Relaxed structures from a DFT study of W on Al's site at the 1/2⟨110⟩ edge dislocation in Al (Fm-3m)

They can include metastable forms and reference structures, such as a clean host or a free molecule. Learned potentials proposed many of the starting structures, and made any amorphous part.

The defect in the dipole's cell (Al743W), relaxed in PBEsol with the first 504 atoms held:
744
Lattice="44.2214 0 0 0.0733 27.8419 2.4589 0 0 9.8355" pbc="T T T"
Al 5.705 1.381 0.748
Al 17.616 1.38 0.744
Al 8.663 1.494 0.717
Al 11.652 1.538 0.703
Al 14.649 1.497 0.713
Al 26.454 0.918 0.82
Al 23.516 1.069 0.798
Al 44.054 1.094 0.795
Al 2.763 1.239 0.775
Al 20.571 1.227 0.774
Al 29.549 7.71 0.784
Al 32.38 7.662 0.786
Al 35.214 7.672 0.785
Al 38.047 7.735 0.78
Al 26.724 7.805 0.781
Al 40.875 7.838 0.775
Al 23.913 7.932 0.781
Al 43.688 7.966 0.775
Al 2.254 8.104 0.787
Al 21.132 8.079 0.795
Al 18.395 8.247 0.841
Al 4.997 8.258 0.827
Al 7.69 8.405 0.917
Al 15.707 8.394 0.939
Al 10.361 8.413 1.019
Al 13.035 8.398 1.031
Al 7.086 3.719 1.524
Al 16.238 3.718 1.517
Al 10.112 3.793 1.476
Al 13.195 3.79 1.47
Al 33.798 3.027 1.644
Al 27.994 3.139 1.628
Al 30.898 3.052 1.641
Al 36.697 3.073 1.636
Al 39.597 3.172 1.621
Al 25.085 3.265 1.61
Al 42.499 3.298 1.605
Al 1.188 3.435 1.587
Al 22.164 3.411 1.589
Al 4.118 3.578 1.564
Al 19.221 3.568 1.561
Al 28.193 10.083 1.593
Al 25.406 10.202 1.598
Al 42.198 10.234 1.595
Al 0.751 10.38 1.605
Al 22.637 10.352 1.61
Al 3.505 10.539 1.625
Al 19.889 10.521 1.634
Al 22.864 17.443 1.628
Al 3.306 17.599 1.646
Al 20.097 17.596 1.641
Al 6.101 17.719 1.649
Al 17.312 17.719 1.646
Al 8.904 17.8 1.65
Al 11.71 17.828 1.65
Al 14.514 17.8 1.649
Al 6.241 10.697 1.658
Al 17.155 10.689 1.668
Al 8.977 10.79 1.696
Al 11.7 10.8 1.716
Al 14.421 10.78 1.704
Al 11.655 6.036 2.095
Al 8.524 6.027 2.199
Al 14.783 6.018 2.173
Al 5.454 5.922 2.335
Al 17.883 5.912 2.322
Al 32.364 5.342 2.441
Al 29.497 5.393 2.436
Al 35.23 5.352 2.439
Al 38.097 5.42 2.431
Al 26.625 5.492 2.425
Al 40.967 5.527 2.42
Al 23.745 5.62 2.411
Al 43.842 5.652 2.407
Al 2.512 5.784 2.388
Al 20.845 5.761 2.386
Al 24.095 12.63 2.425
Al 2.047 12.819 2.445
Al 21.346 12.799 2.448
Al 1.468 26.739 2.443
Al 22.008 26.727 2.445
Al 4.394 26.88 2.424
Al 19.069 26.879 2.423
Al 7.321 27.003 2.404
Al 16.133 27.007 2.401
Al 4.802 12.976 2.467
Al 18.598 12.964 2.473
Al 7.563 13.094 2.491
Al 10.326 13.146 2.512
Al 13.083 13.143 2.515
Al 15.841 13.085 2.497
Al 21.592 19.866 2.459
Al 4.633 19.992 2.464
Al 18.784 19.995 2.46
Al 7.463 20.091 2.46
Al 10.297 20.148 2.455
Al 13.13 20.15 2.454
Al 15.961 20.096 2.456
Al 24.955 26.569 2.469
Al 22.045 1.147 3.245
Al 1.297 1.166 3.244
Al 4.233 1.311 3.221
Al 19.095 1.305 3.219
Al 7.181 1.444 3.191
Al 16.135 1.446 3.186
Al 10.153 1.526 3.166
Al 13.155 1.528 3.164
Al 30.964 7.679 3.245
Al 33.797 7.66 3.245
Al 36.631 7.697 3.241
Al 28.135 7.753 3.241
Al 39.463 7.782 3.236
Al 25.316 7.866 3.239
Al 42.284 7.9 3.233
Al 0.865 8.034 3.237
Al 22.517 8.003 3.244
Al 27.922 0.852 3.29
Al 24.986 0.992 3.268
Al 42.591 1.023 3.263
Al 3.632 8.179 3.261
Al 19.757 8.16 3.271
Al 6.349 8.34 3.325
Al 17.047 8.333 3.343
Al 22.78 15.08 3.26
Al 20.027 15.244 3.281
Al 3.373 15.255 3.282
Al 6.145 15.385 3.292
Al 17.263 15.379 3.293
Al 8.927 15.467 3.3
Al 11.709 15.494 3.305
Al 14.488 15.464 3.302
Al 23.22 22.108 3.301
Al 3.112 22.243 3.283
Al 20.329 22.245 3.282
Al 5.983 22.359 3.272
Al 8.851 22.444 3.263
Al 14.583 22.448 3.261
Al 17.453 22.364 3.269
Al 11.717 22.477 3.258
Al 9.027 8.428 3.433
Al 11.697 8.394 3.499
Al 14.37 8.41 3.452
Al 11.652 3.796 3.923
Al 2.65 3.506 4.036
Al 20.697 3.488 4.035
Al 17.735 3.647 4
Al 5.596 3.651 4.005
Al 8.59 3.769 3.958
Al 14.726 3.768 3.95
Al 32.348 3.03 4.102
Al 35.247 3.042 4.1
Al 29.447 3.089 4.094
Al 38.147 3.118 4.088
Al 26.541 3.199 4.078
Al 41.047 3.233 4.072
Al 23.627 3.337 4.059
Al 43.952 3.366 4.055
Al 26.798 10.138 4.054
Al 24.019 10.274 4.062
Al 43.587 10.305 4.057
Al 21.261 10.434 4.079
Al 2.13 10.458 4.072
Al 4.874 10.62 4.099
Al 18.521 10.609 4.109
Al 15.787 10.747 4.146
Al 7.609 10.757 4.136
Al 21.483 17.522 4.095
Al 4.702 17.663 4.107
Al 18.706 17.662 4.103
Al 7.502 17.765 4.108
Al 10.307 17.821 4.109
Al 13.113 17.821 4.108
Al 15.914 17.766 4.107
Al 24.828 24.307 4.126
Al 1.567 24.467 4.101
Al 21.895 24.46 4.102
Al 4.472 24.598 4.084
Al 18.979 24.6 4.082
Al 7.372 24.71 4.068
Al 16.072 24.715 4.065
Al 10.271 24.779 4.057
Al 13.17 24.782 4.056
Al 10.341 10.801 4.169
Al 13.059 10.794 4.173
Al 10.096 6.039 4.586
Al 13.213 6.032 4.57
Al 6.968 5.985 4.738
Al 16.353 5.978 4.715
Al 19.376 5.836 4.822
Al 3.973 5.853 4.828
Al 11.724 27.094 4.846
Al 33.797 5.339 4.899
Al 28.062 5.438 4.89
Al 30.931 5.361 4.898
Al 36.663 5.38 4.894
Al 39.532 5.47 4.885
Al 25.187 5.554 4.878
Al 42.403 5.588 4.873
Al 1.063 5.718 4.858
Al 22.299 5.689 4.859
Al 25.473 12.552 4.875
Al 0.669 12.738 4.894
Al 22.72 12.714 4.894
Al 3.424 12.899 4.914
Al 19.973 12.884 4.919
Al 6.181 13.042 4.938
Al 17.221 13.032 4.944
Al 22.986 19.793 4.912
Al 3.223 19.931 4.925
Al 20.191 19.933 4.919
Al 6.047 20.046 4.921
Al 17.374 20.05 4.917
Al 8.88 20.126 4.916
Al 14.546 20.129 4.914
Al 11.713 20.156 4.913
Al 23.481 26.648 4.915
Al 44.226 26.667 4.911
Al 2.931 26.811 4.892
Al 20.538 26.804 4.893
Al 5.857 26.946 4.872
Al 17.601 26.947 4.871
Al 8.787 27.05 4.854
Al 14.664 27.054 4.852
Al 8.945 13.128 4.961
Al 14.462 13.121 4.967
Al 11.705 13.151 4.976
Al 8.663 1.494 5.635
Al 11.652 1.538 5.621
Al 14.649 1.497 5.631
Al 26.454 0.919 5.738
Al 23.516 1.069 5.716
Al 44.054 1.094 5.713
Al 2.763 1.239 5.692
Al 20.571 1.227 5.692
Al 5.705 1.381 5.666
Al 17.616 1.38 5.662
Al 29.549 7.71 5.702
Al 32.38 7.662 5.704
Al 35.214 7.672 5.702
Al 38.047 7.735 5.698
Al 26.724 7.805 5.698
Al 40.875 7.838 5.693
Al 23.913 7.932 5.698
Al 43.688 7.966 5.693
Al 2.254 8.104 5.704
Al 21.132 8.079 5.712
Al 4.997 8.258 5.745
Al 24.154 14.994 5.707
Al 1.99 15.178 5.734
Al 21.405 15.164 5.73
Al 4.758 15.325 5.746
Al 18.647 15.317 5.747
Al 21.772 22.178 5.749
Al 4.548 22.304 5.736
Al 18.89 22.308 5.734
Al 7.418 22.407 5.726
Al 16.018 22.412 5.723
Al 10.284 22.468 5.719
Al 13.15 22.47 5.718
Al 18.395 8.247 5.759
Al 7.69 8.405 5.835
Al 7.536 15.433 5.756
Al 15.876 15.428 5.757
Al 10.318 15.488 5.762
Al 13.099 15.486 5.763
Al 10.361 8.413 5.937
Al 13.035 8.397 5.948
Al 15.707 8.394 5.856
Al 7.086 3.719 6.442
Al 16.238 3.718 6.435
Al 10.112 3.792 6.393
Al 13.195 3.789 6.388
Al 27.994 3.139 6.546
Al 39.597 3.172 6.539
Al 25.085 3.265 6.528
Al 42.499 3.298 6.522
Al 1.188 3.435 6.505
Al 22.164 3.411 6.507
Al 4.118 3.578 6.481
Al 19.221 3.568 6.479
Al 28.193 10.083 6.511
Al 25.406 10.202 6.516
Al 42.198 10.234 6.512
Al 0.751 10.38 6.522
Al 22.637 10.352 6.528
Al 3.505 10.539 6.543
Al 22.864 17.443 6.545
Al 20.435 24.532 6.55
Al 5.922 24.658 6.534
Al 17.525 24.662 6.532
Al 8.822 24.752 6.52
Al 11.72 24.79 6.514
Al 14.621 24.756 6.518
Al 33.798 3.027 6.561
Al 30.898 3.052 6.558
Al 36.697 3.073 6.554
Al 19.889 10.521 6.552
Al 6.241 10.697 6.576
Al 17.155 10.689 6.586
Al 8.977 10.79 6.614
Al 11.7 10.8 6.634
Al 14.421 10.78 6.622
Al 3.306 17.599 6.564
Al 20.097 17.596 6.559
Al 6.101 17.719 6.567
Al 17.312 17.719 6.564
Al 8.904 17.8 6.567
Al 11.71 17.828 6.567
Al 14.514 17.8 6.566
Al 23.359 24.385 6.572
Al 3.02 24.534 6.551
Al 11.655 6.036 7.013
Al 8.525 6.027 7.116
Al 14.782 6.018 7.09
Al 17.883 5.912 7.24
Al 38.097 5.42 7.349
Al 26.625 5.492 7.343
Al 40.967 5.527 7.338
Al 23.745 5.62 7.328
Al 43.842 5.652 7.325
Al 2.512 5.784 7.306
Al 20.845 5.761 7.304
Al 5.454 5.922 7.253
Al 24.095 12.63 7.343
Al 4.394 26.88 7.342
Al 19.069 26.879 7.341
Al 7.321 27.003 7.321
Al 16.133 27.007 7.319
Al 10.255 27.081 7.307
Al 13.195 27.084 7.307
Al 32.364 5.342 7.358
Al 29.497 5.393 7.354
Al 35.23 5.352 7.356
Al 2.047 12.819 7.362
Al 21.346 12.799 7.365
Al 4.802 12.976 7.385
Al 18.598 12.964 7.391
Al 7.563 13.094 7.408
Al 10.326 13.146 7.43
Al 13.083 13.143 7.433
Al 15.841 13.085 7.415
Al 21.592 19.866 7.376
Al 4.633 19.992 7.382
Al 18.784 19.995 7.377
Al 7.463 20.091 7.377
Al 10.297 20.148 7.373
Al 13.13 20.15 7.372
Al 15.961 20.096 7.374
Al 24.955 26.569 7.387
Al 1.468 26.739 7.361
Al 22.008 26.727 7.363
Al 4.233 1.311 8.139
Al 19.095 1.305 8.136
Al 7.181 1.444 8.108
Al 16.135 1.446 8.104
Al 10.153 1.526 8.083
Al 13.154 1.528 8.081
Al 27.922 0.852 8.207
Al 24.986 0.992 8.185
Al 42.591 1.023 8.18
Al 22.045 1.147 8.163
Al 1.297 1.166 8.161
Al 30.964 7.68 8.162
Al 33.797 7.66 8.162
Al 36.631 7.697 8.159
Al 28.135 7.753 8.158
Al 39.463 7.782 8.153
Al 25.316 7.866 8.156
Al 42.284 7.9 8.15
Al 0.865 8.034 8.155
Al 22.518 8.003 8.161
Al 3.632 8.179 8.178
Al 19.757 8.159 8.188
Al 6.349 8.34 8.242
Al 22.78 15.08 8.178
Al 20.027 15.244 8.198
Al 3.373 15.255 8.199
Al 6.145 15.385 8.21
Al 17.263 15.379 8.211
Al 8.927 15.467 8.218
Al 11.709 15.494 8.223
Al 14.488 15.464 8.22
Al 23.22 22.108 8.219
Al 3.112 22.243 8.201
Al 20.329 22.245 8.2
Al 5.983 22.359 8.19
Al 8.851 22.444 8.18
Al 14.583 22.448 8.178
Al 17.453 22.364 8.187
Al 11.717 22.477 8.176
Al 17.047 8.334 8.26
Al 9.026 8.428 8.35
Al 11.697 8.394 8.416
Al 14.37 8.41 8.369
Al 11.652 3.796 8.841
Al 17.735 3.647 8.917
Al 5.597 3.651 8.922
Al 8.59 3.769 8.875
Al 14.726 3.768 8.867
Al 32.348 3.03 9.02
Al 35.247 3.042 9.017
Al 29.447 3.089 9.011
Al 38.147 3.118 9.005
Al 26.541 3.199 8.996
Al 41.047 3.233 8.989
Al 23.627 3.337 8.976
Al 43.952 3.366 8.972
Al 2.649 3.506 8.953
Al 20.697 3.488 8.953
Al 26.798 10.138 8.971
Al 24.019 10.274 8.979
Al 43.587 10.305 8.975
Al 21.261 10.434 8.996
Al 2.13 10.458 8.99
Al 4.874 10.62 9.017
Al 18.522 10.609 9.026
Al 21.483 17.522 9.012
Al 4.702 17.663 9.024
Al 18.706 17.662 9.021
Al 7.502 17.765 9.025
Al 10.307 17.821 9.026
Al 13.113 17.821 9.025
Al 15.914 17.766 9.024
Al 24.828 24.307 9.044
Al 1.567 24.467 9.018
Al 21.895 24.46 9.019
Al 4.472 24.598 9.001
Al 18.979 24.6 8.999
Al 7.372 24.71 8.985
Al 16.072 24.715 8.983
Al 10.271 24.779 8.975
Al 13.17 24.782 8.974
Al 15.787 10.747 9.063
Al 7.609 10.757 9.053
Al 10.341 10.801 9.086
Al 13.059 10.794 9.09
Al 10.095 6.039 9.503
Al 13.213 6.032 9.488
Al 16.352 5.978 9.631
Al 19.376 5.836 9.739
Al 3.973 5.853 9.745
Al 6.968 5.985 9.654
Al 33.797 5.339 9.816
Al 28.062 5.438 9.807
Al 30.931 5.361 9.815
Al 36.663 5.38 9.811
Al 39.532 5.47 9.802
Al 25.187 5.554 9.795
Al 42.403 5.588 9.79
Al 1.063 5.718 9.775
Al 22.299 5.689 9.777
Al 25.473 12.552 9.792
Al 0.669 12.738 9.811
Al 22.72 12.714 9.812
Al 3.424 12.899 9.832
Al 19.973 12.884 9.837
Al 22.986 19.793 9.829
Al 3.223 19.932 9.842
Al 20.191 19.933 9.836
Al 6.047 20.046 9.838
Al 17.374 20.05 9.834
Al 8.88 20.126 9.833
Al 14.546 20.129 9.831
Al 11.713 20.156 9.83
Al 23.481 26.648 9.833
Al 44.226 26.667 9.828
Al 2.931 26.811 9.81
Al 20.538 26.804 9.81
Al 5.857 26.946 9.79
Al 17.601 26.948 9.788
Al 8.787 27.05 9.771
Al 11.724 27.094 9.764
Al 14.664 27.054 9.77
Al 6.181 13.042 9.855
Al 17.221 13.032 9.861
Al 8.945 13.128 9.878
Al 14.462 13.122 9.884
Al 11.705 13.151 9.893
Al 24.154 14.994 10.624
Al 21.405 15.164 10.648
Al 7.418 22.407 10.643
Al 16.018 22.412 10.64
Al 10.284 22.468 10.636
Al 13.15 22.47 10.635
Al 1.99 15.178 10.651
Al 4.758 15.325 10.664
Al 18.647 15.317 10.664
Al 7.536 15.433 10.673
Al 15.876 15.428 10.674
Al 10.318 15.488 10.68
Al 13.099 15.486 10.681
Al 21.772 22.178 10.667
Al 4.548 22.304 10.654
Al 18.89 22.308 10.651
Al 17.525 24.662 11.449
Al 8.822 24.751 11.437
Al 11.72 24.79 11.431
Al 14.621 24.756 11.435
Al 23.359 24.385 11.489
Al 3.02 24.534 11.468
Al 20.435 24.532 11.468
Al 5.922 24.658 11.452
Al 10.255 27.081 12.225
Al 13.195 27.084 12.224
Al 35.267 0.73 0.849
Al 29.392 0.795 0.841
Al 38.195 0.822 0.834
Al 41.123 0.948 0.814
Al 32.33 0.729 0.854
Al 31.101 17.036 1.54
Al 33.819 17.112 1.512
Al 36.514 17.115 1.53
Al 30.996 10.014 1.589
Al 33.8 9.991 1.589
Al 36.598 10.026 1.589
Al 39.401 10.114 1.589
Al 28.355 17.115 1.571
Al 39.249 17.13 1.586
Al 25.613 17.272 1.605
Al 41.993 17.299 1.616
Al 0.531 17.454 1.636
Al 32.487 19.434 2.23
W 35.157 19.454 2.213
Al 29.803 19.41 2.303
Al 37.809 19.411 2.343
Al 32.414 12.334 2.393
Al 29.631 12.377 2.397
Al 35.186 12.373 2.389
Al 37.959 12.402 2.401
Al 26.857 12.482 2.408
Al 40.743 12.506 2.409
Al 43.511 12.657 2.424
Al 27.108 19.546 2.399
Al 40.502 19.575 2.418
Al 24.374 19.715 2.444
Al 43.253 19.731 2.457
Al 1.819 19.868 2.464
Al 30.88 26.307 2.528
Al 33.863 26.265 2.545
Al 36.861 26.308 2.524
Al 27.91 26.417 2.498
Al 39.806 26.436 2.485
Al 42.754 26.592 2.461
Al 31.04 14.685 3.188
Al 33.805 14.724 3.174
Al 28.282 14.768 3.21
Al 36.551 14.754 3.191
Al 39.326 14.781 3.22
Al 25.528 14.912 3.235
Al 42.08 14.932 3.242
Al 33.802 0.722 3.311
Al 30.86 0.751 3.311
Al 36.731 0.772 3.302
Al 39.66 0.88 3.284
Al 0.612 15.099 3.265
Al 26.143 21.959 3.346
Al 41.546 21.976 3.326
Al 0.236 22.116 3.297
Al 38.615 21.84 3.401
Al 29.174 21.825 3.456
Al 35.376 21.748 3.626
Al 32.21 21.803 3.631
Al 35.154 17.129 3.916
Al 29.594 10.04 4.049
Al 32.395 9.992 4.047
Al 35.199 10 4.045
Al 38.004 10.06 4.048
Al 40.802 10.168 4.05
Al 29.705 17.05 4.016
Al 32.418 17.005 3.985
Al 37.921 17.051 4.026
Al 26.978 17.189 4.048
Al 40.64 17.205 4.066
Al 24.239 17.36 4.077
Al 43.374 17.38 4.086
Al 1.918 17.53 4.101
Al 39.916 24.18 4.148
Al 42.867 24.325 4.121
Al 33.859 23.997 4.248
Al 36.931 24.016 4.188
Al 30.783 24.064 4.224
Al 27.793 24.151 4.164
Al 33.801 19.471 4.597
Al 31.138 19.391 4.713
Al 36.474 19.412 4.674
Al 33.798 12.324 4.843
Al 36.575 12.359 4.847
Al 28.458 19.467 4.812
Al 39.143 19.477 4.84
Al 31.019 12.346 4.853
Al 28.241 12.423 4.862
Al 39.355 12.445 4.864
Al 42.129 12.578 4.876
Al 25.745 19.634 4.888
Al 41.867 19.658 4.897
Al 0.42 19.801 4.923
Al 26.428 26.492 4.944
Al 41.289 26.522 4.934
Al 32.368 26.286 5.005
Al 35.371 26.279 4.986
Al 29.382 26.364 4.983
Al 38.334 26.375 4.968
Al 32.421 14.666 5.639
Al 35.177 14.673 5.632
Al 41.127 0.949 5.73
Al 29.657 14.715 5.66
Al 37.941 14.729 5.666
Al 26.901 14.834 5.682
Al 40.706 14.852 5.693
Al 43.457 15.017 5.714
Al 32.33 0.726 5.771
Al 35.267 0.738 5.767
Al 29.39 0.793 5.76
Al 38.197 0.821 5.751
Al 40.057 21.903 5.829
Al 24.674 22.035 5.778
Al 42.999 22.047 5.765
Al 1.673 22.18 5.751
Al 37.008 21.779 5.949
Al 27.651 21.887 5.85
Al 30.719 21.787 6.03
Al 33.851 21.774 6.08
Al 33.803 17.033 6.371
Al 36.52 17.047 6.393
Al 30.994 10.009 6.508
Al 33.799 9.992 6.505
Al 36.6 10.027 6.506
Al 39.404 10.108 6.508
Al 31.079 17.024 6.459
Al 28.349 17.114 6.492
Al 39.265 17.128 6.505
Al 25.611 17.273 6.523
Al 41.995 17.3 6.537
Al 0.532 17.455 6.553
Al 38.426 24.099 6.629
Al 26.309 24.227 6.601
Al 41.393 24.251 6.589
Al 0.108 24.398 6.567
Al 32.334 24.012 6.701
Al 35.414 24.025 6.685
Al 29.296 24.084 6.663
Al 32.468 19.41 7.129
Al 35.137 19.392 7.14
Al 29.798 19.41 7.226
Al 32.409 12.324 7.31
Al 35.187 12.339 7.306
Al 29.63 12.378 7.317
Al 37.965 12.39 7.319
Al 26.856 12.484 7.328
Al 40.743 12.506 7.328
Al 43.511 12.657 7.344
Al 37.81 19.41 7.254
Al 27.107 19.547 7.318
Al 40.498 19.578 7.339
Al 24.373 19.716 7.362
Al 43.25 19.729 7.372
Al 1.817 19.868 7.384
Al 36.858 26.324 7.442
Al 27.909 26.417 7.424
Al 39.814 26.443 7.41
Al 42.758 26.593 7.38
Al 30.879 26.304 7.46
Al 33.874 26.273 7.456
Al 31.043 14.687 8.105
Al 33.797 14.659 8.091
Al 36.56 14.686 8.106
Al 28.281 14.773 8.13
Al 39.321 14.786 8.137
Al 33.799 0.718 8.232
Al 30.859 0.752 8.224
Al 36.73 0.771 8.221
Al 39.663 0.881 8.201
Al 25.527 14.913 8.152
Al 42.078 14.939 8.162
Al 0.611 15.1 8.182
Al 41.543 21.98 8.242
Al 0.229 22.116 8.216
Al 26.148 21.961 8.26
Al 29.195 21.817 8.401
Al 35.463 21.787 8.438
Al 38.505 21.825 8.368
Al 32.387 21.745 8.558
Al 35.162 16.99 8.821
Al 32.462 17.017 8.898
Al 29.73 17.06 8.938
Al 37.876 17.062 8.934
Al 29.593 10.041 8.968
Al 32.397 9.998 8.966
Al 35.2 10.002 8.965
Al 38.001 10.066 8.967
Al 40.802 10.167 8.968
Al 26.987 17.19 8.968
Al 40.615 17.216 8.984
Al 24.242 17.358 8.994
Al 43.366 17.38 9.007
Al 1.916 17.53 9.018
Al 42.869 24.328 9.035
Al 30.833 24.011 9.147
Al 36.918 24.045 9.132
Al 27.796 24.146 9.086
Al 39.909 24.162 9.071
Al 33.898 24.009 9.159
Al 31.145 19.397 9.624
Al 33.83 19.381 9.615
Al 36.459 19.364 9.661
Al 28.464 19.465 9.738
Al 33.802 12.334 9.768
Al 28.243 12.427 9.781
Al 31.022 12.353 9.773
Al 36.57 12.368 9.773
Al 39.353 12.45 9.784
Al 42.127 12.581 9.794
Al 39.143 19.49 9.756
Al 25.747 19.632 9.802
Al 41.864 19.656 9.821
Al 0.418 19.801 9.838
Al 41.285 26.515 9.85
Al 29.398 26.346 9.897
Al 32.379 26.275 9.916
Al 35.368 26.288 9.91
Al 38.336 26.376 9.883
Al 26.43 26.491 9.861
Al 29.666 14.725 10.574
Al 32.424 14.676 10.56
Al 35.176 14.737 10.569
Al 37.936 14.735 10.587
Al 26.903 14.836 10.598
Al 40.698 14.857 10.605
Al 43.455 15.017 10.631
Al 40.063 21.897 10.734
Al 24.675 22.033 10.694
Al 42.999 22.05 10.685
Al 1.675 22.18 10.664
Al 27.637 21.886 10.767
Al 30.785 21.769 10.94
Al 33.915 21.73 11.017
Al 36.843 21.722 10.965
Al 38.409 24.067 11.539
Al 26.303 24.229 11.52
Al 41.396 24.251 11.507
Al 0.107 24.397 11.485
Al 32.359 23.997 11.617
Al 35.392 24.028 11.61
Al 29.297 24.075 11.565
